Relaxed structures from a DFT study of the aqueous equilibrium [CdF3(H2O)3]⁻ + F⁻ ⇌ [CdF4(H2O)2]²⁻ + H2O

They can include metastable forms and fragments. Learned potentials proposed many of the starting structures.

A dissolved species (1 Cd and 4 F atoms, charge -2, singlet), relaxed in B3LYP-D4 in a continuum of water:
5
pbc="F F F"
Cd -0.001 -0.001 -0.001
F 1.123 1.811 0.301
F -0.287 -0.332 -2.108
F -1.915 0.183 0.966
F 1.079 -1.661 0.842

A dissolved species with 12 outer waters (1 Cd, 4 F, 24 H and 12 O atoms, charge -2, singlet), relaxed in B3LYP-D4 in a continuum of water:
41
pbc="F F F"
Cd -0.25 0.652 0.105
F 1.52 1.597 1.084
F 0.859 0.349 -1.844
F -1.55 1.149 1.881
F 0.244 -1.435 0.84
O 1.016 -1.956 -3.018
H 0.698 -1.825 -3.924
H 0.989 -1.05 -2.598
O 3.752 0.644 0.179
H 2.923 1.057 0.549
H 4.434 0.796 0.85
O -0.701 1.747 -3.412
H -1.4 1.171 -3.755
H -0.093 1.148 -2.901
O -0.884 2.744 -0.841
H -1.74 2.979 -0.412
H -1.059 2.546 -1.787
O -2.967 3.111 0.9
H -2.486 2.369 1.357
H -3.826 2.739 0.653
O -3.516 -0.553 1.517
H -2.825 0.113 1.77
H -3.363 -0.626 0.556
O 3.961 -3.244 2.413
H 4.427 -4.001 2.03
H 3.537 -2.792 1.64
O -2.163 -0.358 -1
H -2.327 0.079 -1.85
H -1.821 -1.267 -1.218
O 2.785 -1.964 0.307
H 3.186 -1.067 0.235
H 1.835 -1.788 0.52
O -0.915 -2.745 -1.191
H -0.266 -2.592 -1.918
H -0.445 -2.403 -0.393
O -1.66 -2.514 2.403
H -0.908 -2.151 1.882
H -2.404 -1.927 2.149
O 0.759 3.881 2.129
H 1.081 3.027 1.739
H 1.563 4.361 2.373

A dissolved species with 12 outer waters (1 Cd, 4 F, 28 H and 14 O atoms, charge -2, singlet), relaxed in B3LYP-D4 in a continuum of water:
47
pbc="F F F"
Cd -0.299 0.361 -0.602
F 0.233 1.925 0.956
F -2.463 0.556 -0.114
F -0.733 -1.036 -2.328
F 0.084 -1.442 0.746
O 2.03 0.254 -1.159
O -0.554 2.147 -2.184
H 2.267 -0.696 -1.006
H 2.484 0.777 -0.444
H 0.294 2.144 -2.689
H -1.214 1.768 -2.812
O -2.051 -2.619 1.687
H -1.812 -3.422 2.173
H -1.2 -2.247 1.334
O 1.923 1.831 -3.377
H 2.085 1.161 -2.67
H 1.849 1.32 -4.197
O 2.877 1.809 0.87
H 1.908 1.947 1.011
H 3.152 1.193 1.591
O 3.532 -0.051 2.807
H 2.617 -0.395 3
H 3.844 0.32 3.645
O 1.013 -0.963 3.191
H 0.714 -1.195 2.279
H 0.454 -0.177 3.405
O 2.206 -2.407 -0.555
H 1.805 -2.733 -1.395
H 1.423 -2.177 0.001
O -2.908 -0.022 2.422
H -2.782 0.263 1.48
H -2.684 -0.976 2.385
O -2.24 0.561 -3.716
H -2.01 0.51 -4.655
H -1.693 -0.142 -3.27
O -0.643 1.248 3.38
H -1.487 0.798 3.133
H -0.295 1.559 2.51
O -3.645 -1.803 -0.534
H -3.245 -0.903 -0.462
H -3.204 -2.286 0.193
O 0.824 -3.025 -2.883
H 0.213 -2.251 -2.724
H 1.316 -2.8 -3.686
O -1.379 4.023 0.781
H -0.775 3.243 0.842
H -1.829 4.048 1.638
